Relaxed structures: amorphous Sb31As18Ge10S41

A learned potential made each cell by melting and quenching, and DFT then relaxed it at 0 K.

A cell of the glass, with its volume free (As18Ge10S40Sb30), relaxed in r2SCAN+rVV10:
98
Lattice="13.9691 0 0 0 13.9691 0 0 0 13.9691" pbc="T T T"
Ge 10.293 4.688 0.021
Sb 3.545 11.972 0.042
S 6.057 4.136 0.127
Sb 13.661 10.123 0.319
Ge 10.408 11.278 0.531
Sb 0.356 13.589 0.582
Sb 9.952 7.736 0.99
Sb 3.818 4.125 1.144
S 9.716 13.269 1.223
S 5.293 9.742 1.282
Sb 6.419 0.792 1.44
Ge 7.455 10.031 1.83
S 4.151 1.713 1.955
Sb 0.886 2.044 2.103
S 12.436 2.477 2.118
S 10.532 5.549 2.05
S 11.383 10.22 2.191
S 2.507 12.25 2.268
S 1.22 8.733 2.41
Sb 0.583 6.363 2.52
S 8.085 8.015 2.577
Sb 11.156 13.45 3.247
Sb 4.342 9.467 3.552
S 6.211 13.436 3.551
Sb 5.013 6.523 3.699
Ge 7.514 11.603 3.737
Ge 3.159 0.033 3.866
S 9.697 1.357 3.87
S 0.923 0.747 4.174
Sb 0.037 9.954 4.303
Sb 6.992 2.872 4.431
S 7.777 5.214 4.409
As 2.395 6.125 4.41
As 12.632 6.543 4.4
S 6.152 10.334 5.016
Sb 9.862 11.549 5.052
S 4.623 3.022 5.206
As 1.642 3.928 5.236
As 13.086 4.269 5.325
S 2.07 10.715 5.39
S 5.179 6.957 6.109
As 13.586 8.017 6.097
Sb 10.392 1.737 6.209
S 8.486 8.213 6.19
Sb 7.448 6.054 6.709
Sb 2.117 7.355 6.797
Sb 0.754 12.317 6.782
Sb 3.558 13.24 6.78
As 7.923 2.571 6.882
As 9.647 13.223 7.093
Sb 7.099 0.046 7.271
As 10.455 5.247 7.386
Sb 4.56 3.873 7.514
As 1.975 4.717 7.58
Sb 10.465 7.949 7.581
S 13.706 1.207 7.667
As 12.918 5.076 7.659
Sb 3.309 10.518 8.437
As 3.614 1.365 8.489
Ge 12.811 2.908 8.86
S 0.942 11.02 8.89
As 7.737 10.984 9.109
As 5.83 7.818 9.314
Sb 10.426 11.229 9.405
S 10.751 2.379 9.493
Sb 1.196 0.798 9.646
S 9.232 7.544 9.697
As 4.993 11.995 9.831
Sb 7.711 0.793 9.98
Sb 10.015 4.946 10.043
S 7.595 4.293 10.167
S 12.643 8.308 10.167
S 0.386 2.932 10.521
As 3.781 8.658 10.498
S 4.286 4.635 10.575
Sb 4.88 0.499 10.794
Ge 6.153 5.928 10.842
As 7.185 9.254 10.796
S 1.061 6.167 10.911
As 8.528 12.403 10.941
Sb 10.572 9.036 11.332
As 5.096 10.361 11.681
Ge 0.118 7.976 11.834
Ge 2.796 5.366 12.097
S 1.298 9.781 12.293
S 12.742 0.649 12.836
S 11.848 11.237 12.791
S 2.18 13.773 12.935
S 12.274 4.378 12.969
S 9.011 6.226 13.013
S 2.29 3.518 13.238
Sb 6.16 6.545 13.508
S 3.603 6.787 13.614
S 13.013 7.723 13.795
S 8.478 10.29 13.806
S 5.815 13.062 13.766
Ge 11.925 2.35 13.899
S 9.663 2.555 13.953

A cell of the glass, with its volume free (As18Ge10S42Sb32), relaxed in r2SCAN+rVV10:
102
Lattice="14.0503 0 0 0 14.0503 0 0 0 14.0503" pbc="T T T"
S 10.858 0.416 0
As 3.617 4.975 0.126
S 8.597 9.049 0.194
S 13.962 3.57 0.352
S 7.474 0.929 0.536
As 0.182 7.052 0.55
S 3.281 10.925 1.117
As 6.798 3.854 1.301
S 11.827 10.247 1.317
Sb 6.306 10.795 1.501
As 4.476 6.761 1.602
Sb 0.923 11.013 1.795
S 8.724 11.887 1.763
Sb 1.882 3.706 1.861
As 6.846 6.252 1.935
Ge 10.802 0.435 2.292
S 8.662 3.251 2.423
S 11.86 2.446 2.841
S 12.482 13.031 2.778
Sb 4.895 2.744 2.862
Sb 10.339 9.168 2.905
S 5.579 12.586 3.073
Sb 8.143 14.014 3.081
S 11.982 7.215 3.204
As 1.848 6.01 3.277
Sb 0.078 0.628 3.496
S 1.034 9.408 3.664
Sb 9.203 5.114 3.926
S 1.885 12.867 3.942
Sb 4.294 5.33 4.135
Ge 13.099 8.677 4.463
S 6.593 9.429 4.463
S 11.559 10.211 4.845
S 5.712 1.545 4.867
Sb 4.356 8.486 4.949
Ge 6.514 11.65 4.984
Sb 11.085 3.193 5.112
S 8.603 12.299 5.094
S 9.375 1.471 5.491
Sb 0.427 5.481 5.51
S 1.744 2.695 5.616
S 7.465 4.684 5.649
S 13.032 0.367 5.684
Ge 7.424 2.488 5.958
Sb 1.044 11.84 6.035
S 13.919 7.831 6.324
As 3.542 10.642 6.549
As 5.014 12.578 6.646
Sb 3.61 3.871 6.749
S 2.37 6.035 6.925
Ge 0.551 1.29 6.963
As 7.623 7.58 7.026
As 5.147 7.375 7.293
S 1.9 13.64 7.547
Sb 11.492 5.857 7.712
S 6.869 2.173 8.087
As 7.887 9.755 8.086
S 9.991 0.199 8.341
Sb 10.542 10.192 8.281
As 4.444 9.447 8.541
S 13.356 2.238 8.579
Ge 7.764 0.123 8.798
Sb 9.629 3.975 8.769
Sb 13.959 4.65 8.805
S 12.775 12.644 8.906
Ge 8.022 6.067 8.956
Ge 6.107 12.182 8.965
S 0.445 9.847 9.15
As 11.14 7.774 9.58
S 4.422 13.577 9.892
Sb 2.39 8.538 10.039
Sb 5.817 5.287 10.193
S 9.723 11.231 10.333
Sb 0.666 11.942 10.411
Sb 11.048 13.42 10.409
Sb 1.431 1.083 10.736
Sb 7.4 9.318 10.711
As 9.096 7.236 10.834
S 7.796 0.687 11.02
S 5.479 7.615 11.011
As 12.657 4.71 11.115
As 13.018 7.144 11.162
Sb 5.415 1.25 11.314
S 2.287 3.335 11.293
S 2.934 10.353 11.593
S 13.206 1.366 11.705
Sb 9.561 3.516 11.679
S 7.145 4.148 11.998
Ge 0.657 4.382 12.439
S 13.162 11.82 12.406
S 2.115 13.996 12.814
As 1.948 6.367 12.952
Sb 10.597 10.133 13.192
S 6.039 11.894 13.337
As 11.987 7.346 13.38
Sb 8.999 12.807 13.48
Sb 7.981 6.684 13.561
Ge 3.066 9.11 13.644
Sb 13.78 13.937 13.609
S 0.645 9.191 13.948
Sb 5.244 0.094 14.042
Sb 10.477 5.211 13.979

A cell of the glass, with its volume free (As18Ge10S40Sb30), relaxed in r2SCAN+rVV10:
98
Lattice="13.8864 0 0 0 13.8864 0 0 0 13.8864" pbc="T T T"
S 11.333 9.227 0.211
S 1.857 13.588 0.186
Sb 7.319 4.381 0.257
Ge 11.963 1.232 0.398
As 1.081 10.273 0.396
S 4.986 11.713 0.443
S 5.078 1.496 0.591
Sb 3.577 3.459 0.791
S 12.352 12.931 0.765
Sb 10.079 5.167 0.973
Sb 2.81 8.543 1.416
S 13.617 2.344 1.521
S 5.981 6.071 1.516
S 10.019 1.237 1.566
As 1.47 6.035 1.589
As 13.035 6.677 2.071
Sb 4.375 13.489 2.112
S 9.247 11.67 2.317
As 8.356 8.4 2.359
As 13.508 10.443 2.386
Ge 10.841 13.191 2.404
S 6.675 13.532 2.993
Sb 6.872 2.094 3.099
Ge 9.132 6.273 3.212
As 3.38 10.531 3.25
As 6.412 9.39 3.425
Sb 2.725 2.87 3.49
As 0.299 8.408 3.534
Sb 10.335 9.797 3.514
As 1.276 11.811 3.595
S 11.208 3.475 3.717
As 2.421 5.532 3.839
Ge 12.353 5.374 4.048
S 7.72 4.977 4.347
S 11.903 13.094 4.379
S 4.891 2.485 4.596
S 10.686 6.723 4.827
Sb 5.302 7.432 4.863
S 8.397 1.588 5.035
Sb 13.582 1.535 5.109
As 3.274 9.248 5.314
Ge 0.508 5.319 5.407
Sb 9.539 3.702 5.602
As 12.93 8.945 5.616
Ge 7.233 10.116 5.641
S 9.435 10.224 5.8
Sb 0.847 10.879 6.049
S 3.188 13.3 6.081
S 6.301 11.98 6.397
S 0.903 3.416 6.538
Sb 10.33 13.627 6.553
S 11.746 1.738 6.766
As 0.427 7.3 6.95
S 6.327 8.441 6.962
Sb 4.034 11.181 7.106
Sb 0.907 13.599 7.058
Sb 4.373 4.405 7.268
S 6.778 3.886 7.61
As 12.106 6.776 7.872
Sb 6.184 1.565 8.199
S 9.065 1.533 8.305
S 11.754 12.345 8.269
S 3.794 2.438 8.519
As 12.388 4.478 8.551
S 4.205 6.063 9.146
Sb 7.117 7.07 9.214
S 8.78 10.373 9.331
S 9.253 8.381 9.448
Sb 10.02 4.914 9.813
Sb 1.098 11.836 9.996
Sb 0.718 4.764 10.133
S 12.558 1.535 10.191
Sb 12.626 8.257 10.203
S 2.067 0.155 10.288
S 0.967 7.193 10.282
Ge 11.721 13.335 10.268
S 5.773 8.775 10.426
Ge 8.796 1.376 10.479
S 6.584 1.712 10.686
Ge 7.232 10.388 10.932
S 6.252 12.362 10.914
Sb 4.529 4.769 11.247
S 9.734 13.389 11.351
S 13.005 12.033 11.537
As 11.33 6.383 11.568
S 2.745 10.893 11.59
As 9.568 3.232 11.824
As 6.938 5.83 11.917
Ge 11.866 2.494 12.112
Sb 3.481 13.173 12.171
Sb 13.248 4.74 12.643
S 3.449 6.59 12.552
S 8.023 10.365 13.022
Sb 13.496 8.334 13.206
Sb 9.667 7.602 13.314
Sb 7.052 12.626 13.294
Sb 5.5 7.612 13.447
Sb 1.29 2.037 13.524

A cell of the glass, with its volume free (As18Ge10S42Sb32), relaxed in r2SCAN+rVV10:
102
Lattice="14.0749 0 0 0 14.0749 0 0 0 14.0749" pbc="T T T"
Ge 6.967 4.751 0.236
S 9.565 8.607 0.211
Sb 13.35 0.84 0.398
As 13.469 7.929 0.464
Sb 10.154 10.977 0.532
S 4.878 5.41 0.602
S 1.974 2.594 0.867
Sb 1.957 8.568 0.967
S 0.908 13.207 1.052
Sb 2.958 0.518 1.44
Sb 4.623 10.84 1.483
As 6.408 12.87 1.633
S 6.191 8.995 1.682
As 10.157 5.014 1.76
Ge 0.008 5.108 2.009
S 11.693 13.846 2.021
Sb 9.849 1.373 2.114
S 7.943 4.79 2.273
As 8.42 11.775 2.428
S 2.105 5.664 2.47
As 12.695 7.075 2.64
Sb 9.67 8.182 2.69
S 11.197 10.106 2.704
As 0.938 10.243 2.806
As 13.283 2.936 2.857
As 7.485 9.744 3.371
As 10.95 3.437 3.543
S 5.681 2.051 3.591
Ge 6.355 14.006 3.836
Sb 3.218 10.718 4.111
As 8.755 0.392 4.425
Sb 1.96 1.161 4.479
Sb 0.168 8.362 4.469
S 4.057 8.379 4.466
S 13.392 12.309 4.597
Ge 1.986 5.609 4.815
S 4.189 4.626 5.235
Sb 0.292 3.32 5.256
As 10.152 12.663 5.31
S 5.223 13.303 5.585
Sb 12.055 0.47 5.66
Sb 12.359 10.421 5.698
Sb 4.447 1.79 5.758
Sb 7.371 6.875 5.801
S 9.378 8.368 5.871
Sb 8.747 2.594 6.045
S 12.136 5.854 6.347
Sb 1.361 13.196 6.467
Ge 4.067 8.371 6.698
Sb 8.245 12.152 7.118
Ge 10.345 6.847 7.228
S 10.674 1.918 7.319
S 3.313 10.338 7.378
S 8.573 5.53 7.536
S 13.537 0.206 7.631
S 6.096 7.98 7.57
S 7.117 1.747 7.701
Sb 4.218 4.85 7.717
S 2.74 6.865 7.668
S 13.791 10.342 7.773
S 2.286 3.362 7.93
Sb 13.441 7.128 8.091
As 3.082 13.793 8.487
S 9.786 10.926 8.633
As 8.253 0.148 8.87
S 11.224 7.686 9.073
As 6.075 11.041 9.144
Sb 12.991 11.944 9.497
Ge 2.936 1.908 9.553
Sb 2.431 9.767 9.634
S 14.049 5.308 9.701
As 6.059 13.421 9.856
Sb 11.173 3.984 10.083
Ge 8.189 10.344 10.108
S 4.911 2.543 10.338
S 8.256 8.126 10.443
Sb 1.772 12.501 10.393
S 8.86 3.219 10.596
As 4.819 9.835 10.907
Ge 11.108 0.148 10.996
S 12.389 2.106 11.047
S 3.269 5.654 11.122
S 12.603 10.009 11.148
S 1.605 2.145 11.34
Sb 1.113 6.813 11.293
S 8.483 11.305 12.129
Sb 6.767 13.145 12.41
S 12.99 13.338 12.445
Sb 11.312 5.732 12.478
Sb 4.126 11.849 12.546
Sb 3.619 2.835 12.59
Sb 7.13 8.195 12.637
Ge 9.061 2.553 12.697
S 8.059 5.876 12.758
S 9.699 0.434 12.883
Sb 4.307 7.058 12.911
S 1.578 10.108 13.054
S 4.222 0.519 13.272
Sb 13.265 10.905 13.31
As 13.861 5.693 13.488
S 7.02 2.6 13.662
As 10.902 3.572 13.952

A cell of the glass, with its volume free (As18Ge10S40Sb30), relaxed in r2SCAN+rVV10:
98
Lattice="14.0195 0 0 0 14.0195 0 0 0 14.0195" pbc="T T T"
Sb 0.042 12.449 0.004
As 9.977 2.708 0.187
S 4.714 6.812 0.212
S 1.282 10.266 0.307
Ge 6.768 11 0.327
Sb 1.27 3.47 0.371
As 8.235 4.502 0.484
As 2.268 13.821 0.623
S 3.674 3.319 0.868
Ge 12.758 5.972 0.939
S 0.985 5.83 1.07
S 12.646 8.234 1.112
As 6.762 2.653 1.192
Sb 3.166 11.405 1.527
Sb 9.394 13.428 1.551
S 12.918 1.096 1.893
S 8.975 8.478 1.969
S 11.646 4.669 2.281
Sb 4.134 6.184 2.51
Ge 11.053 8.938 2.524
S 6.254 11.158 2.511
S 11.626 11.088 2.639
As 8.391 1.648 2.687
Sb 0.857 2.17 2.955
S 3.021 8.428 2.983
Sb 0 11.031 3.424
S 6.224 7.023 3.54
Sb 8.292 11.791 3.746
Sb 11.68 0.359 3.878
S 4.951 0.263 3.985
Sb 13.859 8.007 3.992
Ge 7.189 0.19 4.258
Sb 13.176 4.093 4.337
S 11.438 7.973 4.478
Sb 4.564 9.343 4.649
S 5.576 3.535 4.669
S 2.435 5.051 4.836
S 11.434 2.511 5.022
S 2.827 11.154 5.004
Sb 0.067 13.418 5.064
Sb 8.917 4.797 5.519
Sb 6.217 5.694 5.652
Sb 3.736 13.286 5.918
Sb 3.417 3.02 5.96
S 8.372 0.727 6.143
Ge 2.076 6.526 6.442
S 0.057 7.408 6.417
S 8.237 8.177 6.427
S 3.763 8.006 6.618
S 0.63 2.729 6.696
S 5.755 12.313 6.953
As 0.135 10.47 7.211
S 11.13 11.739 7.186
Sb 7.747 2.813 7.293
As 9.452 6.599 7.487
Sb 13.243 12.932 7.757
Sb 6.89 9.237 8.187
As 4.255 4.219 8.257
Sb 2.448 10.191 8.473
Sb 10.359 2.794 8.616
As 2.233 5.53 8.638
Sb 11.954 9.767 8.575
Sb 0.055 3.859 8.708
S 3.382 0.031 8.988
Ge 5.359 13.15 9.023
S 6.067 7.152 9.14
Sb 8.918 12.852 9.083
S 10.765 0.474 9.236
As 7.886 5.907 9.389
S 7.034 0.445 9.728
Ge 1.864 7.81 9.679
S 8.728 9.598 9.747
S 13.649 7.696 9.949
S 1.173 2.425 10.336
Sb 3.66 2.617 10.383
S 5.519 11.385 10.437
S 12.339 11.283 10.548
Sb 9.424 7.536 10.905
As 1.665 11.029 10.894
As 9.589 3.627 11.046
As 0.725 13.21 11.414
S 3.274 4.838 11.599
Sb 10.369 12.328 11.715
S 2.443 7.841 11.834
Ge 3.837 11.713 11.884
Sb 0.273 9.015 12.071
As 9.018 1.54 12.252
As 2.955 13.995 12.273
Sb 11.876 3.382 12.397
As 6.842 4.263 12.445
S 7.741 7.631 12.683
As 6.616 1.832 12.847
S 12.056 5.801 12.842
S 10.379 10.067 12.909
Ge 4.619 4.747 13.361
As 4.566 10.224 13.628
S 7.721 12.937 13.746
Ge 8.545 9.329 13.914

A cell of the glass, with its volume free (As18Ge10S42Sb32), relaxed in r2SCAN+rVV10:
102
Lattice="14.1893 0 0 0 14.1893 0 0 0 14.1893" pbc="T T T"
S 10.599 14.043 0.246
S 13.679 1.661 0.527
Sb 10.628 2.284 0.729
S 9.977 10.709 0.943
S 8.085 2.416 0.962
S 8.202 6.774 1.043
As 1.035 7.203 1.22
Sb 3.44 2.62 1.338
Sb 5.536 4.63 1.379
S 4.403 10.968 1.422
Sb 0.96 9.835 1.902
S 2.106 13.669 1.865
Sb 7.934 11.704 1.965
As 12.992 6.838 2.2
As 4.525 7.036 2.254
Ge 11.024 13.729 2.456
S 5.747 14.018 2.604
Sb 9.424 8.227 2.706
As 12.678 9.265 2.741
S 12.851 12.562 2.661
S 11.112 1.7 3.081
As 2.338 6.249 3.073
S 7.45 9.646 3.305
Sb 3.748 12.552 3.266
Sb 0.496 0.51 3.596
S 9.249 12.971 3.629
S 5.969 3.686 3.669
Sb 7.134 1.547 3.76
As 5.756 6.849 4.403
S 9.009 6.596 4.518
S 2.284 2.226 4.569
S 1.837 7.857 4.613
Sb 0.706 4.03 5.067
S 10.299 9.901 5.164
S 1.006 12.85 5.161
Sb 12.762 9.405 5.47
S 4.399 5.529 5.59
Sb 5.318 9.236 5.633
Sb 12.695 12.793 5.592
S 13.129 2.51 5.788
As 12.175 6.635 6.016
Ge 5.649 1.345 6.14
Ge 9.186 8.17 6.096
S 4.248 13.762 6.093
Ge 2.802 6.833 6.398
S 7.533 5.173 7.166
S 7.275 8.741 7.156
S 10.032 12.378 7.21
Sb 7.604 11.939 7.318
Sb 2.187 0.216 7.385
S 10.699 1.831 7.412
As 4.412 3.015 7.441
S 3.71 8.592 7.429
As 1.563 5.024 7.492
As 10.69 7.462 7.802
As 7.257 0.368 7.911
Ge 13.688 6.266 7.899
Sb 13.095 1.645 8.124
Sb 9.825 4.976 8.144
S 13.2 13.387 8.1
Ge 9.689 0.112 8.289
Sb 2.028 11.753 8.61
S 4.515 11.604 8.764
Sb 6.407 3.955 8.926
S 0.107 8.074 9.097
As 3.855 1.387 9.235
S 12.769 4.819 9.432
S 4.766 5.773 9.527
S 7.759 11.734 9.797
S 11.482 10.129 9.957
As 2.124 2.942 10.114
Sb 6.214 13.752 10.267
Sb 5.205 9.853 10.391
S 9.404 5.552 10.555
Ge 12.676 8.344 10.638
S 1.619 12.786 10.82
Ge 11.552 6.089 10.872
Sb 10.156 14.079 10.889
As 2.711 9.16 11.021
Ge 3.804 4.503 11.073
S 11.727 1.737 11.349
As 8.008 1.284 11.5
Sb 11.837 11.678 11.834
As 1.753 1.759 12.225
S 5.571 3.707 12.209
S 8.739 8.912 12.165
S 2.388 5.739 12.304
Ge 2.012 11.114 12.316
S 5.713 11.356 12.364
Sb 13.578 0.512 12.542
S 5.75 7.216 12.542
As 13.949 8.35 12.757
Sb 9.143 11.216 12.854
S 12.039 5.377 12.951
Sb 4.691 1.566 13.11
Sb 3.452 7.803 13.214
As 14.109 10.634 13.631
Sb 3.927 12.406 13.697
Sb 7.247 0.459 13.929
Sb 1.084 3.607 14.013
Sb 7.111 8.625 14.037
Sb 11.743 7.555 14.097
